Relaxed surfaces of BaRh2Ge2 (I4/mmm)

Miller indices refer to the conventional cell with roughly a = 4.2 Å, c = 12.3 Å. A slab's termination, or an adsorbate's site, needn't be the most stable one. Unless it was free, the lattice is the bulk crystal's, which may come from another functional.

A (001) slab (4 Ba, 8 Ge and 8 Rh atoms), relaxed in r2SCAN:
20
Lattice="5.9204 0 0 0 5.9204 0 0 0 28.0127" pbc="T T F"
Ba 0 0 8.219
Ge 2.96 0 9.661
Ge 0 2.96 9.661
Rh 1.488 1.488 10.944
Rh 4.432 1.488 10.944
Rh 1.488 4.432 10.944
Rh 4.432 4.432 10.944
Ge 0 0 12.16
Ge 2.96 2.96 12.169
Ba 2.96 0 14.006
Ba 0 2.96 14.006
Ge 0 0 15.843
Ge 2.96 2.96 15.853
Rh 1.472 1.472 17.068
Rh 4.449 1.472 17.068
Rh 1.472 4.449 17.068
Rh 4.449 4.449 17.068
Ge 2.96 0 18.352
Ge 0 2.96 18.352
Ba 2.96 2.96 19.793

A (001) slab with CO added as an adsorbate (8 Ba, 1 C, 16 Ge, 1 O and 16 Rh atoms), relaxed in r2SCAN with the first 22 atoms held:
42
Lattice="5.9204 5.9204 0 -5.9204 5.9204 0 0 0 28.0127" pbc="T T F"
Ba 0 0 6.969
Ba 0 5.92 6.969
Ge 0 2.96 8.411
Ge -2.96 5.92 8.411
Ge 2.96 5.92 8.411
Ge 0 8.881 8.411
Rh -1.488 1.488 9.694
Rh 1.488 1.488 9.694
Rh -4.432 4.432 9.694
Rh -1.488 4.432 9.694
Rh 1.488 4.432 9.694
Rh 4.432 4.432 9.694
Rh -1.488 7.409 9.694
Rh 1.488 7.409 9.694
Ge 0 0 10.91
Ge -2.96 2.96 10.919
Ge 2.96 2.96 10.919
Ge 0 5.92 10.91
Ba 0 2.96 12.756
Ba -2.96 5.92 12.756
Ba 2.96 5.92 12.756
Ba 0 8.881 12.756
Ge -2.96 2.964 14.61
Ge 2.96 2.959 14.601
Ge -5.917 5.922 14.594
Ge -0.003 5.922 14.593
Rh -1.47 1.474 15.821
Rh 1.467 1.481 15.823
Rh -1.467 4.445 15.83
Rh 1.469 4.446 15.815
Rh -1.467 7.402 15.823
Rh 1.47 7.394 15.821
Rh -1.469 10.366 15.815
Rh 1.467 10.365 15.83
Ge 0 2.962 17.113
Ge -2.96 5.925 17.06
Ge 2.96 5.915 17.087
Ge 0 8.882 17.113
Ba -2.96 2.987 18.611
Ba -2.961 8.852 18.599
C -2.994 5.666 19.671
O -3.006 6.66 20.308

A (001) slab with CO added as an adsorbate (8 Ba, 1 C, 16 Ge, 1 O and 16 Rh atoms), relaxed in r2SCAN with the first 22 atoms held:
42
Lattice="5.9204 5.9204 0 -5.9204 5.9204 0 0 0 28.0127" pbc="T T F"
Ba 0 0 6.969
Ba 0 5.92 6.969
Ge 0 2.96 8.411
Ge -2.96 5.92 8.411
Ge 2.96 5.92 8.411
Ge 0 8.881 8.411
Rh -1.488 1.488 9.694
Rh 1.488 1.488 9.694
Rh -4.432 4.432 9.694
Rh -1.488 4.432 9.694
Rh 1.488 4.432 9.694
Rh 4.432 4.432 9.694
Rh -1.488 7.409 9.694
Rh 1.488 7.409 9.694
Ge 0 0 10.91
Ge -2.96 2.96 10.919
Ge 2.96 2.96 10.919
Ge 0 5.92 10.91
Ba 0 2.96 12.756
Ba -2.96 5.92 12.756
Ba 2.96 5.92 12.756
Ba 0 8.881 12.756
Ge -2.965 2.965 14.598
Ge 2.96 2.96 14.589
Ge -5.917 5.917 14.588
Ge -0.001 5.921 14.578
Rh -1.473 1.473 15.806
Rh 1.471 1.475 15.812
Rh -4.448 4.448 15.826
Rh -1.47 4.449 15.81
Rh 1.471 4.449 15.8
Rh 4.446 4.449 15.812
Rh -1.472 7.392 15.808
Rh 1.472 7.39 15.81
Ge 0.003 2.963 17.087
Ge -2.955 5.931 17.084
Ge 2.958 5.917 17.087
Ge -0.01 8.875 17.084
Ba -2.963 2.963 18.538
Ba -2.943 8.863 18.597
C -0.988 6.909 19.538
O -0.216 6.136 19.888
